Relaxed structures: I-42d SiO2(110) on R-3m NaYS2(10-14)

5 cells of SiO2(110) on 4 of NaYS2(10-14), with [3-3-1] along [4-40-1]; the film is strained by +3.3% and −2.8% in the plane and +0.6% along its normal. The learned potential PET-MAD placed the film on the substrate, for up to three pairs of terminations. DFT then relaxed up to 6 Å on each side of the interface, with the rest of the substrate held and the rest of the film rigid, and the same atoms of each slab alone.

The interface (28 Na, 110 O, 56 S, 55 Si and 28 Y atoms), relaxed in r2SCAN+rVV10:
277
Lattice="7.9174 7.9919 0 -7.9174 7.9919 0 0 0 51.2" pbc="T T F"
S -5.935 6.346 6.723
S -1.977 6.346 6.723
S 1.982 6.346 6.723
S 5.941 6.346 6.723
Na -3.955 4.247 6.844
Na 0.003 4.247 6.844
Na 3.962 4.247 6.844
Na 0.003 12.239 6.844
S -1.979 2.053 6.921
S 1.98 2.053 6.921
S -1.979 10.045 6.921
S 1.98 10.045 6.921
Y 0.002 0.126 7.007
Y -3.957 8.118 7.007
Y 0.002 8.118 7.007
Y 3.96 8.118 7.007
S 0 0.292 9.647
Na -5.94 6.169 9.64
Na -1.981 6.169 9.64
Na 1.978 6.169 9.64
Na 5.936 6.169 9.64
S -3.959 8.284 9.647
S 0 8.284 9.647
S 3.959 8.284 9.647
Y -1.979 2.21 9.652
Y 1.979 2.21 9.652
S -3.96 4.085 9.742
S -0.001 4.085 9.742
S 3.958 4.085 9.742
Y -1.979 10.202 9.652
Y 1.979 10.202 9.652
S -0.001 12.077 9.742
S -1.979 2.248 12.413
S 1.979 2.248 12.413
S -1.979 10.239 12.413
S 1.979 10.239 12.413
Na 0 0.148 12.483
Y -3.959 4.144 12.483
Y 0 4.144 12.483
Y 3.959 4.144 12.483
Na -3.959 8.14 12.483
Na 0 8.14 12.483
Na 3.959 8.14 12.483
Y 0 12.136 12.483
S -5.938 6.041 12.554
S -1.979 6.041 12.554
S 1.979 6.041 12.554
S 5.938 6.041 12.554
S -3.959 4.208 15.225
S 0 4.208 15.225
S 3.959 4.208 15.225
S 0 12.2 15.225
Na -1.979 2.109 15.296
Na 1.979 2.109 15.296
Y -5.938 6.105 15.296
Y -1.979 6.105 15.296
Y 1.979 6.105 15.296
Y 5.938 6.105 15.296
Na -1.979 10.101 15.296
Na 1.979 10.101 15.296
S 0 0.01 15.366
S -3.959 8.002 15.366
S 0 8.002 15.366
S 3.959 8.002 15.366
S -5.938 6.169 18.037
S -1.979 6.169 18.037
S 1.979 6.169 18.037
S 5.938 6.169 18.037
Y 0 0.074 18.108
Na -3.959 4.07 18.108
Na 0 4.07 18.108
Na 3.959 4.07 18.108
Y -3.959 8.066 18.108
Y 0 8.066 18.108
Y 3.959 8.066 18.108
Na 0 12.062 18.108
S -5.938 9.963 18.178
S -1.979 9.963 18.178
S 1.979 9.963 18.178
S 5.938 9.963 18.178
Na -1.986 5.96 20.704
S -0.002 0.057 20.824
S 3.872 8.085 20.844
S -3.92 8.152 20.808
Y 1.963 10.039 20.834
S 0.003 3.828 20.9
S 0.021 8.18 20.857
Y -5.979 9.943 20.918
Y 5.912 9.963 20.912
Na -1.955 13.992 20.925
Na -5.898 6.003 20.963
Na 1.894 6.006 21.027
Y -1.902 10.086 21.013
S -3.977 11.91 21.053
S 3.9 11.811 21.267
S 0.114 11.955 21.376
S -1.958 5.783 23.24
Na -3.923 7.924 23.515
S 5.89 9.704 23.503
Y -0.022 4.015 23.64
S 1.889 1.993 23.681
Y 3.76 3.833 23.701
S -1.907 10.316 23.692
Na 3.706 7.847 23.777
S 1.91 5.754 23.974
Y -3.384 3.882 24.076
S -6.041 6.141 24.286
Na -0.595 7.797 24.348
S 5.499 5.814 24.427
Na -0.107 0.173 24.505
Y -0.123 12.112 24.461
S 2.229 10.249 24.656
O -2.655 7.943 25.202
O -1.343 3.841 25.392
Si -5.972 6.542 26.372
O -0.888 12.555 26.421
Si -2.44 12.926 26.421
Si 3.214 9.855 26.505
O 4.695 10.568 26.508
Si -1.618 2.998 26.707
Si -3.033 7.644 26.665
O 3.314 8.242 26.702
O -3.277 11.514 26.739
O -7.19 7.549 26.849
O -0.654 1.697 26.916
O -4.617 7.21 26.898
O 1.674 13.036 26.95
O -2.182 6.373 27.249
O 4.71 6.028 27.366
O -2.744 8.941 27.63
O 2.353 10.548 27.683
Si 0.29 0.765 27.867
Si 3.797 7.247 27.917
O -1.372 3.95 27.992
Si -2.929 10.486 27.999
Si 2.033 12.062 28.182
Si -1.391 5.543 28.347
O -6.343 9.473 28.529
O 0.062 6.196 28.57
O -1.6 11.097 28.687
O -4.566 4.791 28.759
O 2.554 6.788 28.838
O 4.756 8.182 28.81
O 7.348 8.265 29.133
O -4.082 10.512 29.135
O 0.853 11.923 29.255
Si 1.227 6.359 29.677
O -2.194 5.577 29.755
Si -5.273 9.612 29.753
Si -0.477 11.192 29.825
Si 5.949 7.963 29.864
Si -3.581 4.805 30.021
O -4.886 8.125 30.32
O 1.433 4.913 30.354
O 6.039 6.442 30.377
O -0.204 9.704 30.372
O 4.511 11.236 30.369
O 0.808 7.39 30.866
O 2.12 2.488 31.02
O 5.607 8.928 31.102
O -0.947 12.092 31.074
O -4.242 5.643 31.213
Si 1.992 4.013 31.567
Si -4.343 7.21 31.567
Si 0.408 8.808 31.567
Si 5.158 10.406 31.567
Si -1.175 13.603 31.567
O -1.403 3.137 32.06
O 3.347 4.735 32.06
O -2.987 7.932 32.06
O 1.764 9.53 32.06
O 0.18 14.325 32.06
O 0.973 3.934 32.816
O -5.361 7.131 32.816
O -0.611 8.729 32.816
O 4.14 10.328 32.816
O -2.194 13.524 32.816
Si -0.384 3.213 33.308
Si 4.366 4.811 33.308
Si -1.968 8.008 33.308
Si 2.783 9.607 33.308
Si 1.199 14.402 33.308
O -0.169 1.698 33.822
O -1.753 6.494 33.822
O 2.997 8.092 33.822
O -3.336 11.289 33.822
O 1.414 12.887 33.822
O -0.958 4.097 34.529
O 3.792 5.695 34.529
O -2.542 8.892 34.529
O 2.209 10.49 34.529
O 0.625 15.285 34.529
Si 0.408 0.816 35.042
Si -1.175 5.611 35.042
Si 3.575 7.21 35.042
Si -2.759 10.406 35.042
Si 1.992 12.005 35.042
O -4.57 4.735 35.535
O 0.18 6.333 35.535
O 4.931 7.932 35.535
O -6.154 9.53 35.535
O -1.403 11.129 35.535
O -0.611 0.738 36.291
O -2.194 5.533 36.291
O 2.556 7.131 36.291
O -3.778 10.328 36.291
O 0.973 11.926 36.291
Si -3.551 4.811 36.783
Si 1.199 6.41 36.783
Si 5.95 8.008 36.783
Si -5.135 9.607 36.783
Si -0.384 11.205 36.783
O 1.414 4.895 37.297
O 6.164 6.494 37.297
O -4.92 8.092 37.297
O -0.169 9.69 37.297
O 4.581 11.289 37.297
O 2.209 2.498 38.005
O -4.125 5.695 38.005
O 0.625 7.293 38.005
O 5.376 8.892 38.005
O -0.958 12.089 38.005
Si 1.992 4.013 38.517
Si -4.343 7.21 38.517
Si 0.408 8.808 38.517
Si 5.158 10.406 38.517
Si -1.175 13.603 38.517
O -1.403 3.137 39.011
O 3.347 4.735 39.011
O -2.987 7.932 39.011
O 1.764 9.53 39.011
O 0.18 14.325 39.011
O 0.969 3.952 39.768
O -5.364 7.149 39.768
O -0.614 8.747 39.768
O 4.136 10.345 39.768
O -2.197 13.542 39.768
Si -0.387 3.229 40.259
Si 4.363 4.828 40.259
Si -1.971 8.025 40.259
Si 2.78 9.623 40.259
Si 1.196 14.418 40.259
O -0.141 1.735 40.809
O -1.725 6.53 40.809
O 3.026 8.129 40.809
O -3.308 11.326 40.809
O 1.442 12.924 40.809
O -0.999 4.109 41.466
O 3.752 5.707 41.466
O -2.582 8.904 41.466
O 2.168 10.502 41.466
O 0.585 15.297 41.466
Si 0.401 0.821 42.016
Si -1.183 5.616 42.016
Si 3.568 7.215 42.016
Si -2.766 10.411 42.016
Si 1.984 12.01 42.016
O -4.55 4.674 42.531
O 0.201 6.272 42.531
O 4.951 7.871 42.531
O -6.133 9.469 42.531
O -1.383 11.067 42.531
O -0.652 0.708 43.239
O -2.235 5.503 43.239
O 2.515 7.101 43.239
O -3.819 10.298 43.239
O 0.931 11.896 43.239
Si -3.34 4.378 43.554
Si 1.41 5.976 43.554
Si 6.16 7.575 43.554
Si -4.924 9.173 43.554
Si -0.173 10.771 43.554
O 1.494 4.798 44.493
O 6.245 6.397 44.493
O -4.839 7.995 44.493
O -0.089 9.594 44.493
O 4.661 11.192 44.493

The strained slab of I-42d SiO2(110) alone (110 O and 55 Si atoms), relaxed in r2SCAN+rVV10:
165
Lattice="7.9174 7.9919 0 -7.9174 7.9919 0 0 0 33.6" pbc="T T F"
O -1.144 3.459 7.088
O -2.508 8.271 7.151
Si -1.147 2.897 8.493
Si -2.787 7.628 8.493
O -1.372 13.376 8.615
O -4.428 7.054 8.68
O -0.145 1.616 8.886
O 3.267 8.125 8.958
O 5.285 10.141 8.968
O -3.271 11.249 9.008
Si -2.679 12.738 9.027
O 1.813 12.843 8.963
O -2.012 6.296 9.065
Si -5.759 6.411 9.078
Si 4.021 9.462 9.504
O -6.928 7.306 9.63
O -0.939 3.937 9.795
O 4.09 5.648 9.752
O -2.703 8.675 9.823
O 2.859 10.467 9.982
Si 0.455 0.812 10.09
Si -1.242 5.466 10.171
Si 3.551 7.077 10.171
Si -2.822 10.206 10.196
Si 2.199 11.915 10.264
O 0.097 6.273 10.652
O -1.487 11.006 10.708
O 4.697 8.186 10.817
O -6.23 9.578 10.773
O -4.64 4.938 10.921
O 2.476 6.986 11.328
O 7.282 8.523 11.274
O 0.957 11.739 11.252
O -3.832 10.33 11.467
O -2.122 5.443 11.57
Si 1.082 6.366 11.9
Si -0.416 11.172 11.885
Si 5.944 8.031 11.96
Si -5.176 9.617 11.979
Si -3.5 4.848 12.075
O 1.353 4.891 12.49
O 6.041 6.514 12.485
O -4.962 8.076 12.465
O -0.211 9.71 12.504
O 4.505 11.269 12.477
O 0.632 7.335 13.118
O -0.901 12.169 13.067
O 2.208 2.504 13.226
O 5.471 8.935 13.192
O -4.06 5.693 13.32
Si 1.97 4.032 13.696
Si -4.364 7.228 13.696
Si 0.386 8.827 13.696
Si 5.137 10.425 13.696
Si -1.197 13.622 13.696
O -1.425 3.155 14.19
O 3.325 4.754 14.19
O -3.009 7.951 14.19
O 1.742 9.549 14.19
O 0.158 14.344 14.19
O 0.951 3.953 14.945
O -5.383 7.15 14.945
O -0.632 8.748 14.945
O 4.118 10.347 14.945
O -2.216 13.543 14.945
Si -0.406 3.232 15.438
Si 4.344 4.83 15.438
Si -1.989 8.027 15.438
Si 2.761 9.625 15.438
Si 1.178 14.421 15.438
O -0.191 1.717 15.951
O -1.775 6.512 15.951
O 2.976 8.111 15.951
O -3.358 11.307 15.951
O 1.392 12.906 15.951
O -0.98 4.116 16.659
O 3.77 5.714 16.659
O -2.564 8.911 16.659
O 2.187 10.509 16.659
O 0.603 15.304 16.659
Si 0.386 0.835 17.172
Si -1.197 5.63 17.172
Si 3.553 7.228 17.172
Si -2.781 10.425 17.172
Si 1.97 12.024 17.172
O -4.592 4.754 17.665
O 0.158 6.352 17.665
O 4.909 7.951 17.665
O -6.176 9.549 17.665
O -1.425 11.147 17.665
O -0.632 0.756 18.421
O -2.216 5.551 18.421
O 2.534 7.15 18.421
O -3.799 10.347 18.421
O 0.951 11.945 18.421
Si -3.573 4.83 18.913
Si 1.178 6.429 18.913
Si 5.928 8.027 18.913
Si -5.157 9.625 18.913
Si -0.406 11.224 18.913
O 1.392 4.914 19.426
O 6.143 6.512 19.426
O -4.942 8.111 19.426
O -0.191 9.709 19.426
O 4.559 11.307 19.426
O 2.187 2.517 20.134
O -4.147 5.714 20.134
O 0.603 7.312 20.134
O 5.354 8.911 20.134
O -0.98 12.107 20.134
Si 1.97 4.032 20.647
Si -4.364 7.228 20.647
Si 0.386 8.827 20.647
Si 5.137 10.425 20.647
Si -1.197 13.622 20.647
O -1.425 3.155 21.14
O 3.325 4.754 21.14
O -3.009 7.951 21.14
O 1.742 9.549 21.14
O 0.158 14.344 21.14
O 0.948 3.971 21.898
O -5.386 7.167 21.898
O -0.636 8.766 21.898
O 4.115 10.364 21.898
O -2.219 13.561 21.898
Si -0.409 3.248 22.389
Si 4.341 4.847 22.389
Si -1.993 8.043 22.389
Si 2.758 9.642 22.389
Si 1.174 14.437 22.389
O -0.163 1.754 22.939
O -1.746 6.549 22.939
O 3.004 8.148 22.939
O -3.33 11.344 22.939
O 1.42 12.943 22.939
O -1.021 4.127 23.596
O 3.73 5.726 23.596
O -2.604 8.922 23.596
O 2.146 10.521 23.596
O 0.563 15.316 23.596
Si 0.379 0.84 24.146
Si -1.205 5.635 24.146
Si 3.546 7.233 24.146
Si -2.788 10.43 24.146
Si 1.962 12.028 24.146
O -4.572 4.693 24.66
O 0.179 6.291 24.66
O 4.929 7.889 24.66
O -6.155 9.488 24.66
O -1.405 11.086 24.66
O -0.674 0.726 25.369
O -2.257 5.521 25.369
O 2.493 7.12 25.369
O -3.841 10.317 25.369
O 0.91 11.915 25.369
Si -3.362 4.397 25.683
Si 1.388 5.995 25.683
Si 6.139 7.593 25.683
Si -4.946 9.192 25.683
Si -0.195 10.79 25.683
O 1.473 4.817 26.622
O 6.223 6.416 26.622
O -4.861 8.014 26.622
O -0.111 9.612 26.622
O 4.64 11.211 26.622
